Relaxed point defects in InGa7Sb8 (F-43m)

Each is one defect in a periodic cell, named by the atoms that it adds and removes. Nearby atoms may have rearranged, and its site needn't be the most stable one. Unless it was free, the lattice is the bulk crystal's, which may come from another functional.

One interstitial Co atom (CoGa28In4Sb32, charge +1, atomic moments summing to 1.9 μB), relaxed in r2SCAN+rVV10:
65
Lattice="0 12.3171 0 -12.3171 0 0 0 0 12.3171" pbc="T T T"
Ga -6.18 0.015 0.028
Ga -0.023 6.167 0.022
Ga -9.145 9.141 0.002
Ga -2.993 2.987 0.053
Ga -9.263 3.109 0.059
Ga -3.084 9.286 0.066
Sb -1.274 1.267 1.276
Sb -7.634 7.628 1.546
Sb -7.733 1.55 1.564
Sb -10.826 4.641 1.578
Sb -1.565 7.711 1.562
Sb -10.633 10.62 1.627
Sb -4.628 10.839 1.582
Sb -4.52 4.523 1.726
Co -2.674 2.712 2.677
Ga -3.013 0.104 3.011
Ga -0.052 2.988 2.994
Ga -6.188 9.249 3.049
Ga -9.272 0.03 3.102
Ga -6.307 3.154 3.13
Ga -9.259 6.212 3.065
Ga -0.069 9.284 3.084
Ga -3.151 6.293 3.152
Sb -4.547 1.764 4.545
Sb -1.724 4.524 4.522
Sb -10.736 7.818 4.537
Sb -7.781 10.72 4.544
Sb -10.831 1.553 4.632
Sb -1.583 10.839 4.628
Sb -7.789 4.689 4.674
Sb -4.682 7.789 4.682
In -12.23 6.048 6.027
In -6.032 12.245 6.035
Ga -0.029 0.016 6.178
Ga -9.245 3.046 6.179
Ga -6.191 6.193 6.189
Ga -3.049 9.248 6.187
Ga -9.26 9.267 6.189
Ga -3.134 3.156 6.305
Sb -7.638 1.545 7.641
Sb -1.546 7.63 7.636
Sb -1.566 1.55 7.729
Sb -7.731 7.72 7.729
Sb -10.796 10.803 7.713
Sb -10.723 4.53 7.773
Sb -4.676 4.691 7.79
Sb -4.542 10.719 7.784
Ga 0 9.142 9.145
Ga -9.165 0.03 9.164
Ga -6.178 3.046 9.247
Ga -3.1 0.031 9.273
Ga -0.064 3.11 9.26
Ga -9.257 6.165 9.258
Ga -3.065 6.212 9.259
Ga -6.19 9.266 9.258
Sb -10.642 1.675 10.638
Sb -1.623 10.623 10.634
Sb -7.772 4.531 10.725
Sb -4.536 7.819 10.735
Sb -4.632 1.552 10.833
Sb -1.579 4.64 10.826
Sb -10.793 7.692 10.794
Sb -7.714 10.801 10.795
In -11.942 11.969 11.946
In -6.023 6.048 12.231

One interstitial Co atom (CoGa28In4Sb32, charge -1), relaxed in r2SCAN+rVV10:
65
Lattice="0 12.3171 0 -12.3171 0 0 0 0 12.3171" pbc="T T T"
Ga -6.175 0.032 0.037
Ga -0.049 6.133 0.047
Ga -9.126 9.1 0.025
Ga -9.292 3.129 0.095
Ga -3.102 9.302 0.098
Ga -2.95 2.898 0.195
Sb -1.22 1.185 1.182
Sb -7.586 7.569 1.537
Sb -7.746 1.566 1.583
Sb -10.879 4.608 1.641
Sb -1.594 7.703 1.592
Sb -10.62 10.592 1.646
Sb -4.612 10.883 1.616
Sb -4.465 4.469 1.853
Co -2.656 2.686 2.661
Ga -2.941 0.224 2.945
Ga -0.199 2.874 2.925
Ga -6.227 9.278 3.039
Ga -9.306 0.053 3.118
Ga -9.297 6.244 3.066
Ga -0.097 9.292 3.104
Ga -6.378 3.204 3.177
Ga -3.221 6.347 3.225
Sb -4.441 1.943 4.442
Sb -1.851 4.46 4.455
Sb -10.869 1.6 4.618
Sb -10.754 7.848 4.567
Sb -7.779 10.774 4.558
Sb -1.612 10.88 4.61
Sb -7.856 4.735 4.716
Sb -4.73 7.874 4.728
In -5.901 0.023 5.902
In -12.264 5.935 5.894
Ga -0.039 0.035 6.17
Ga -9.271 3.047 6.218
Ga -6.212 6.223 6.209
Ga -9.262 9.315 6.199
Ga -3.046 9.284 6.226
Ga -3.18 3.216 6.377
Sb -7.608 1.519 7.596
Sb -1.545 7.57 7.58
Sb -1.59 1.567 7.741
Sb -7.751 7.756 7.748
Sb -10.821 10.823 7.735
Sb -10.758 4.553 7.789
Sb -4.558 10.781 7.786
Sb -4.725 4.738 7.859
Ga -0.03 9.099 9.119
Ga -9.166 0.068 9.164
Ga -3.116 0.059 9.316
Ga -6.234 3.045 9.264
Ga -0.097 3.126 9.285
Ga -9.275 6.184 9.271
Ga -3.069 6.246 9.295
Ga -6.198 9.311 9.26
Sb -1.637 10.596 10.621
Sb -10.653 1.69 10.65
Sb -7.795 4.554 10.757
Sb -10.826 7.683 10.821
Sb -4.563 7.852 10.756
Sb -7.737 10.819 10.818
Sb -4.633 1.607 10.867
Sb -1.641 4.61 10.874
In -11.886 11.889 11.895
In -5.9 5.939 12.256

One interstitial Co atom (CoGa28In4Sb32, atomic moments summing to 1.1 μB), relaxed in r2SCAN+rVV10:
65
Lattice="0 12.3171 0 -12.3171 0 0 0 0 12.3171" pbc="T T T"
Ga -6.161 0.027 0.026
Ga -0.023 6.159 0.023
Ga -9.131 9.131 0.011
Ga -2.912 2.947 0.144
Ga -9.264 3.112 0.064
Ga -3.081 9.289 0.071
Sb -1.287 1.148 1.291
Sb -7.619 7.593 1.538
Sb -7.733 1.553 1.568
Sb -10.845 4.62 1.585
Sb -1.571 7.705 1.57
Sb -10.626 10.618 1.621
Sb -4.638 10.826 1.587
Sb -4.496 4.507 1.781
Co -2.665 2.713 2.666
Ga -0.143 2.95 2.914
Ga -3.004 0.072 3.003
Ga -6.224 9.252 3.05
Ga -9.292 0.043 3.107
Ga -6.327 3.169 3.142
Ga -9.271 6.204 3.063
Ga -0.072 9.288 3.08
Ga -3.179 6.318 3.179
Sb -4.471 1.838 4.472
Sb -1.779 4.507 4.497
Sb -10.73 7.83 4.531
Sb -10.863 1.595 4.609
Sb -7.783 10.749 4.556
Sb -1.587 10.826 4.637
Sb -7.81 4.693 4.689
Sb -4.7 7.829 4.7
In -12.237 6.009 5.958
In -5.962 12.303 5.961
Ga -0.027 0.027 6.159
Ga -9.258 3.041 6.192
Ga -6.192 6.196 6.191
Ga -9.258 9.276 6.188
Ga -3.05 9.252 6.223
Ga -3.143 3.171 6.327
Sb -7.617 1.529 7.618
Sb -1.537 7.593 7.619
Sb -1.568 1.554 7.732
Sb -7.733 7.728 7.731
Sb -10.802 10.809 7.71
Sb -10.736 4.545 7.771
Sb -4.691 4.694 7.811
Sb -4.556 10.749 7.782
Ga -0.011 9.131 9.131
Ga -9.153 0.032 9.153
Ga -3.107 0.043 9.29
Ga -6.191 3.04 9.259
Ga -0.063 3.111 9.264
Ga -9.261 6.173 9.261
Ga -3.062 6.203 9.271
Ga -6.188 9.275 9.257
Sb -10.626 1.676 10.627
Sb -1.62 10.619 10.626
Sb -7.772 4.545 10.736
Sb -4.53 7.83 10.73
Sb -1.584 4.619 10.846
Sb -10.798 7.699 10.798
Sb -7.71 10.807 10.801
Sb -4.608 1.594 10.864
In -11.926 11.97 11.926
In -5.957 6.008 12.237

One interstitial Co atom (CoGa28In4Sb32, charge +2, atomic moments summing to 2.5 μB), loosely relaxed in r2SCAN+rVV10:
65
Lattice="0 12.3171 0 -12.3171 0 0 0 0 12.3171" pbc="T T T"
Ga -6.153 0.013 0.026
Ga -12.302 6.163 0.027
Ga -3.052 9.264 0.022
Ga -9.261 3.056 0.056
Sb -1.526 7.712 1.548
Sb -4.603 10.79 1.547
Sb -7.716 1.512 1.568
Sb -1.6 1.596 1.599
Sb -4.617 4.52 1.632
Sb -10.805 4.6 1.568
Sb -7.796 7.698 1.631
Sb -10.721 10.717 1.598
Co -5.397 6.919 2.428
Ga -3.081 0.013 3.089
Ga -6.214 3.039 3.132
Ga -0.019 3.064 3.101
Ga -9.277 6.102 3.133
Ga -3.046 6.193 3.097
Ga -12.303 9.235 3.089
Ga -6.121 9.269 3.096
Ga -9.25 12.297 3.1
Sb -10.788 1.527 4.637
Sb -4.569 1.588 4.581
Sb -1.632 4.548 4.589
Sb -10.728 7.748 4.582
Sb -7.766 10.683 4.589
Sb -1.507 10.809 4.6
Sb -7.724 4.593 4.667
Sb -4.626 7.69 4.783
Ga -12.311 0.004 6.185
Ga -9.267 3.049 6.196
Ga -3.11 3.072 6.196
Ga -6.208 6.108 6.238
In -0.007 6.154 6.153
Ga -9.243 9.207 6.196
Ga -2.987 9.328 6.204
In -6.161 12.309 6.153
Sb -1.542 1.543 7.708
Sb -4.633 4.6 7.747
Sb -7.716 7.683 7.747
Sb -10.773 10.773 7.709
Sb -7.757 1.57 7.764
Sb -10.746 4.559 7.764
Sb -1.57 7.747 7.768
Sb -4.568 10.746 7.768
Ga -3.077 6.163 9.234
Ga -6.153 9.239 9.234
Ga -3.069 0.021 9.259
Ga -6.166 3.052 9.263
Ga -0.01 3.075 9.252
Ga -9.264 6.149 9.263
Ga -12.295 9.245 9.259
Ga -9.241 12.305 9.252
Sb -10.716 1.599 10.728
Sb -7.797 4.518 10.745
Sb -4.525 7.791 10.718
Sb -1.581 10.735 10.729
Sb -4.622 1.545 10.807
Sb -1.517 4.659 10.775
Sb -10.77 7.694 10.807
Sb -7.658 10.799 10.774
In -6.153 6.162 12.2
In -12.303 0.013 12.313
Ga -3.033 3.103 12.277
Ga -9.213 9.284 12.278
